Relaxed crystal structures

ErSi (Cmcm), relaxed in PBE:
{"group": "Cmcm", "cell": {"a": 4.231, "b": 10.436, "c": 3.803}, "sites": [["Er", "4c", 0, 0.1405, 0.25], ["Si", "4c", 0, 0.4226, 0.25]]}

ErPd2Si (Pnma), relaxed in PBE:
{"group": "Pnma", "cell": {"a": 7.274, "b": 6.996, "c": 5.5}, "sites": [["Er", "4c", 0.027, 0.25, 0.1398], ["Pd", "8d", 0.1786, 0.0518, 0.5944], ["Si", "4c", 0.3783, 0.25, 0.8604]]}

ErRuSi (Pnma), relaxed in PBE:
{"group": "Pnma", "cell": {"a": 6.938, "b": 4.296, "c": 7.113}, "sites": [["Er", "4c", -0.0121, 0.25, 0.6876], ["Ru", "4c", 0.1544, 0.25, 0.0658], ["Si", "4c", 0.3029, 0.25, 0.3935]]}

ErPt2Si (Pnma), relaxed in PBE:
{"group": "Pnma", "cell": {"a": 7.277, "b": 6.976, "c": 5.495}, "sites": [["Er", "4c", 0.0259, 0.25, 0.1353], ["Pt", "8d", 0.1821, 0.0506, 0.5917], ["Si", "4c", 0.3802, 0.25, 0.8651]]}

ErRh2Si (Pnma), relaxed in PBE:
{"group": "Pnma", "cell": {"a": 6.856, "b": 7.004, "c": 5.517}, "sites": [["Er", "4c", 0.0137, 0.25, 0.125], ["Rh", "8d", 0.1752, 0.0476, 0.6181], ["Si", "4c", 0.3846, 0.25, 0.8774]]}

ErRh2Si (R-3m), relaxed in PBE:
{"group": "R-3m", "cell": {"a": 5.509, "c": 22.675}, "sites": [["Er", "3a", 0, 0, 0], ["Er", "6c", 0, 0, 0.1414], ["Si", "3b", 0, 0, 0.5], ["Si", "6c", 0, 0, 0.3332], ["Rh", "18h", 0.4998, 0.5002, 0.0799]]}

Er2Rh3Si (R-3m), no spin, relaxed in PBE:
{"group": "R-3m", "cell": {"a": 5.552, "c": 11.589}, "sites": [["Er", "6c", 0, 0, 0.3702], ["Si", "3a", 0, 0, 0], ["Rh", "9d", 0.5, 0, 0.5]]}

ErIr2Si (Pnma), relaxed in PBE:
{"group": "Pnma", "cell": {"a": 6.958, "b": 7.045, "c": 5.437}, "sites": [["Er", "4c", 0.0189, 0.25, 0.1249], ["Ir", "8d", 0.1774, 0.0477, 0.6097], ["Si", "4c", 0.3858, 0.25, 0.8754]]}

ErOsSi (Pnma), relaxed in PBE:
{"group": "Pnma", "cell": {"a": 6.928, "b": 4.262, "c": 7.204}, "sites": [["Er", "4c", -0.0086, 0.25, 0.6844], ["Os", "4c", 0.1569, 0.25, 0.0648], ["Si", "4c", 0.3034, 0.25, 0.3896]]}

ErIr2Si (I41/amd), no spin, relaxed in PBE:
{"group": "I4_1/amd", "origin": 1, "cell": {"a": 4.055, "c": 34.781}, "sites": [["Er", "8e", 0, 0, 0.3252], ["Ir", "4a", 0, 0, 0], ["Ir", "4b", 0, 0, 0.5], ["Ir", "8e", 0, 0, 0.1461], ["Si", "8e", 0, 0, 0.2128]]}

ErRh2Si (I41/amd), no spin, relaxed in PBE:
{"group": "I4_1/amd", "origin": 1, "cell": {"a": 4.01, "c": 35.036}, "sites": [["Er", "8e", 0, 0, 0.3262], ["Rh", "4a", 0, 0, 0], ["Rh", "4b", 0, 0, 0.5], ["Rh", "8e", 0, 0, 0.1476], ["Si", "8e", 0, 0, 0.2132]]}

ErRh2Si (Cmcm), no spin, relaxed in PBE:
{"group": "Cmcm", "cell": {"a": 3.954, "b": 17.526, "c": 4.06}, "sites": [["Er", "4c", 0, 0.0969, 0.25], ["Rh", "4c", 0, 0.7493, 0.25], ["Rh", "4c", 0, 0.455, 0.25], ["Si", "4c", 0, 0.3236, 0.25]]}

ErRh2Si (Cmcm), relaxed in PBE:
{"group": "Cmcm", "cell": {"a": 3.954, "b": 17.523, "c": 4.06}, "sites": [["Er", "4c", 0, 0.097, 0.25], ["Rh", "4c", 0, 0.7493, 0.25], ["Rh", "4c", 0, 0.455, 0.25], ["Si", "4c", 0, 0.3236, 0.25]]}
